Relaxed surfaces of YZr3N4 (Cmmm)

Miller indices refer to the conventional cell with roughly a = 9.3 Å, b = 6.6 Å, c = 3.3 Å. A slab's termination, or an adsorbate's site, needn't be the most stable one. Unless it was free, the lattice is the bulk crystal's, which may come from another functional.

A (100) slab with N2YZr beyond the crystal's formula (N10Y3Zr7), relaxed in r2SCAN:
20
Lattice="3.2836 0 0 0 6.5885 0 0 0 24.6043" pbc="T T F"
Y 0 0 7.637
N 1.642 1.748 7.671
N 1.642 4.84 7.671
Zr 0 3.294 7.807
N 0 3.294 9.918
N 0 0 9.973
Zr 1.642 1.599 10.001
Zr 1.642 4.989 10.001
Zr 0 0 12.302
N 1.642 1.571 12.302
Y 0 3.294 12.302
N 1.642 5.017 12.302
N 0 0 14.631
Zr 1.642 1.599 14.603
Zr 1.642 4.989 14.603
N 0 3.294 14.687
Zr 0 3.294 16.797
N 1.642 1.748 16.933
N 1.642 4.84 16.933
Y 0 0 16.968

A (100) slab with N4Zr2 beyond the crystal's formula (N20Y4Zr14), relaxed in r2SCAN:
38
Lattice="6.5673 0 0 3.2836 6.5885 0 0 0 24.6043" pbc="T T F"
Y 3.284 0 7.573
N 1.766 1.836 7.819
N 4.801 1.836 7.819
Zr 6.567 3.164 7.809
Zr 3.284 3.424 7.809
N 5.05 4.753 7.819
N 8.085 4.753 7.819
N 3.284 0 9.899
N 6.567 3.245 9.909
N 3.284 3.343 9.909
Zr 1.629 1.558 9.951
Zr 4.938 1.558 9.951
Zr 4.913 5.031 9.951
Zr 8.222 5.031 9.951
N 0 0 10.058
Zr 0 0 12.302
Zr 3.284 0 12.302
N 1.635 1.589 12.302
N 4.933 1.589 12.302
Y 3.284 3.298 12.302
Y 6.567 3.291 12.302
N 4.918 5 12.302
N 8.216 5 12.302
N 0 0 14.546
N 3.284 0 14.705
Zr 1.629 1.558 14.654
Zr 4.938 1.558 14.654
N 6.567 3.245 14.695
N 3.284 3.343 14.695
Zr 4.913 5.031 14.654
Zr 8.222 5.031 14.654
N 1.766 1.836 16.785
N 4.801 1.836 16.785
Zr 6.567 3.164 16.795
Zr 3.284 3.424 16.795
N 5.05 4.753 16.785
N 8.085 4.753 16.785
Y 3.284 0 17.031

A (100) slab with N2Y2Zr2 beyond the crystal's formula (N18Y6Zr14), relaxed in r2SCAN:
38
Lattice="6.5673 0 0 0 6.5885 0 0 0 24.6043" pbc="T T F"
N 4.925 4.805 7.643
Y 0.019 6.547 7.612
Y 3.265 6.547 7.612
N 1.642 1.738 7.658
N 1.642 4.842 7.684
Zr 0.049 3.321 7.791
Zr 3.235 3.321 7.791
N 0.01 3.298 9.925
N 3.274 3.298 9.925
Zr 1.642 1.597 9.974
Zr 4.925 1.587 10.044
Zr 1.642 4.979 9.991
Zr 4.925 4.975 9.976
N 0.005 6.579 9.986
N 3.278 6.579 9.986
Zr 0 0 12.302
Zr 3.284 0 12.302
N 1.642 1.57 12.301
N 4.925 1.571 12.29
Y 0 3.294 12.302
Y 3.284 3.294 12.302
N 1.642 5.017 12.315
N 4.925 5.019 12.304
N 3.289 0.01 14.618
N 6.562 0.01 14.618
Zr 1.642 1.614 14.629
Zr 4.925 1.61 14.613
Zr 1.642 5.001 14.561
Zr 4.925 4.991 14.63
N 3.293 3.29 14.679
N 6.558 3.29 14.679
Zr 3.332 3.267 16.814
Zr 6.519 3.267 16.814
N 4.925 1.746 16.921
N 4.925 4.85 16.946
Y 3.302 0.042 16.993
Y 6.548 0.042 16.993
N 1.642 1.784 16.961
